Relaxed surfaces of TaRbP2O8 (P-3)

Miller indices refer to the conventional cell with roughly a = 5.0 Å, c = 8.1 Å. A slab's termination, or an adsorbate's site, needn't be the most stable one. Unless it was free, the lattice is the bulk crystal's, which may come from another functional.

A (0001) slab (32 O, 8 P, 4 Rb and 4 Ta atoms), relaxed in r2SCAN:
48
Lattice="5.0522 0 0 0 8.7506 0 0 0 32.9985" pbc="T T F"
Rb 0.004 0.093 8.359
O 2.536 1.252 9.025
O 5.007 6.135 8.953
P 5.023 5.934 10.411
P 2.541 1.422 10.499
O 4.035 4.86 10.949
O 2.135 2.837 10.979
O 1.361 5.52 10.976
O 3.942 1.136 11.112
O 1.548 0.433 11.175
O 4.65 7.251 11.17
Ta 2.514 4.416 12.09
Ta 5.05 0.025 12.319
O 3.653 3.316 13.264
O 0.989 3.988 13.257
O 2.908 5.953 13.254
O 0.374 1.589 13.428
O 3.508 8.357 13.444
O 1.125 7.672 13.47
P 5.028 3.017 13.923
P 2.536 7.265 13.994
O 5.008 3.106 15.398
O 2.58 7.157 15.464
Rb 2.52 4.388 16.513
Rb 0.006 8.738 16.485
O 4.998 5.969 17.534
O 2.57 1.27 17.601
P 5.042 5.861 19.004
P 2.55 1.359 19.076
O 1.401 5.454 19.529
O 2.152 2.786 19.571
O 4.07 4.769 19.554
O 1.537 0.388 19.742
O 3.926 1.059 19.735
O 4.67 7.173 19.744
Ta 2.528 4.351 20.679
Ta 0.013 8.71 20.908
O 0.979 3.942 21.823
O 2.929 5.875 21.828
O 3.637 3.239 21.887
O 0.391 1.538 22.019
O 1.165 7.606 22.023
O 3.543 8.266 22.05
P 5.037 2.953 22.499
P 2.555 7.192 22.588
O 5.042 3.123 23.974
O 2.571 6.991 24.046
Rb 2.523 4.283 24.64

A (01-11) slab (48 O, 12 P, 6 Rb and 6 Ta atoms), relaxed in r2SCAN with the first 30 atoms held:
72
Lattice="9.9305 0 0 -2.5703 9.7719 0 0 0 27.693" pbc="T T F"
O 9.52 0.304 11.845
O 8.235 5.19 11.845
Rb 4.965 3.918 11.899
Rb 3.68 8.804 11.899
O 1.695 2.646 11.953
O 0.41 7.532 11.953
P 8.419 4.827 13.348
P 7.134 9.712 13.348
O -0.482 3.658 13.377
O -1.767 8.544 13.377
O 5.352 1.408 13.673
O 2.07 4.741 13.702
O 4.067 6.294 13.673
O 0.785 9.627 13.702
Ta 1.285 2.95 13.846
Ta 0 7.836 13.846
O 0.5 1.159 13.991
O 7.148 4.492 14.02
O -0.785 6.045 13.991
O 5.863 9.378 14.02
P 4.081 1.074 14.345
O 3.052 2.242 14.316
P 2.796 5.96 14.345
O 1.767 7.128 14.316
O 0.875 3.254 15.74
O -0.41 8.14 15.74
O 4.266 0.71 15.848
Rb 7.536 1.982 15.794
O 2.98 5.596 15.848
Rb 6.25 6.868 15.794
Rb 2.549 5.988 8.242
O 6.325 2.017 8.397
O 8.408 3.595 8.42
O 7.132 8.49 8.431
O 5.008 6.989 8.477
P 7.54 2.422 9.088
P 6.274 7.348 9.13
O 8.502 1.192 9.385
O 7.158 6.065 9.362
O 1.15 1.573 9.792
O -0.192 6.418 9.787
O 1.55 8.218 9.829
O 2.714 3.603 9.853
Ta 8.548 4.822 9.967
Ta 7.335 9.749 9.969
O -0.915 8.782 10.312
P 1.524 2.944 10.431
O 0.266 3.861 10.368
P 0.268 7.778 10.416
O 7.372 3.195 10.463
O 6.154 8.099 10.504
O 5.129 2.705 17.23
O 3.776 7.573 17.189
O 2.304 2.039 17.325
P 1.047 2.956 17.262
P -0.268 7.894 17.277
O 0.915 6.89 17.381
Ta 3.952 1.078 17.726
Ta 2.596 5.923 17.724
O -0.143 2.297 17.84
O 1.42 4.327 17.901
O -1.55 7.454 17.864
O 0.192 9.254 17.906
O 3.999 4.708 18.308
O 2.772 9.607 18.331
P 4.961 3.478 18.605
P 3.657 8.324 18.563
O 4.922 8.683 19.216
O 4.093 2.305 19.273
O 6.176 3.883 19.296
O 2.798 7.182 19.262
Rb 7.382 9.684 19.451

A (11-22) slab (40 O, 10 P, 5 Rb and 5 Ta atoms), relaxed in r2SCAN with the first 26 atoms held:
60
Lattice="8.7506 0 0 0 9.9305 0 0 0 28.1619" pbc="T T F"
Ta 4.375 1.285 11.906
Rb 0 6.25 11.906
O 2.835 0.095 12.147
O 8.325 2.778 12.178
O 3.261 2.85 12.299
O 2.917 5.352 12.437
P 1.458 9.704 12.799
P 2.917 4.081 13.188
O 1.458 8.434 13.55
O 1.115 1.006 13.688
O 4.8 1.078 13.809
O 1.54 3.76 13.84
Ta 0 2.57 14.081
Rb 4.375 7.536 14.081
O 7.211 1.38 14.322
O 3.95 4.063 14.353
O 7.636 4.135 14.474
O 7.292 6.638 14.612
P 5.834 1.059 14.974
P 7.292 5.367 15.363
O 5.834 9.719 15.725
O 5.49 2.291 15.862
O 0.425 2.363 15.984
O 5.915 5.045 16.015
Ta 4.375 3.855 16.256
Rb 0 8.821 16.256
O 2.62 2.822 8.223
O 1.569 0.47 8.777
P 2.395 1.835 9.275
O 5.084 8.33 9.286
O 7.437 9.254 9.673
Rb 4.628 5.543 9.818
Ta 0.058 0.606 9.953
O 3.68 1.414 10.034
O 7.483 1.99 9.981
P 6.062 8.634 10.348
O 1.306 2.162 10.359
O 7.164 4.429 10.61
P 7.196 3.047 11.115
O 6.466 7.553 11.294
O 5.575 9.871 11.262
O 0.421 9.698 11.619
O 5.853 2.605 11.734
O 2.898 2.536 16.428
O 8.329 5.373 16.543
O 3.176 5.2 16.899
O 2.285 7.518 16.867
P 1.554 2.094 17.047
O 1.587 0.712 17.552
O 7.444 2.979 17.803
P 2.689 6.437 17.814
O 5.07 3.727 18.127
O 1.267 3.15 18.181
Ta 8.693 4.535 18.209
Rb 4.123 9.528 18.343
O 1.313 5.817 18.489
P 6.356 3.305 18.887
O 3.667 6.741 18.876
O 7.182 4.671 19.384
O 6.131 2.319 19.939
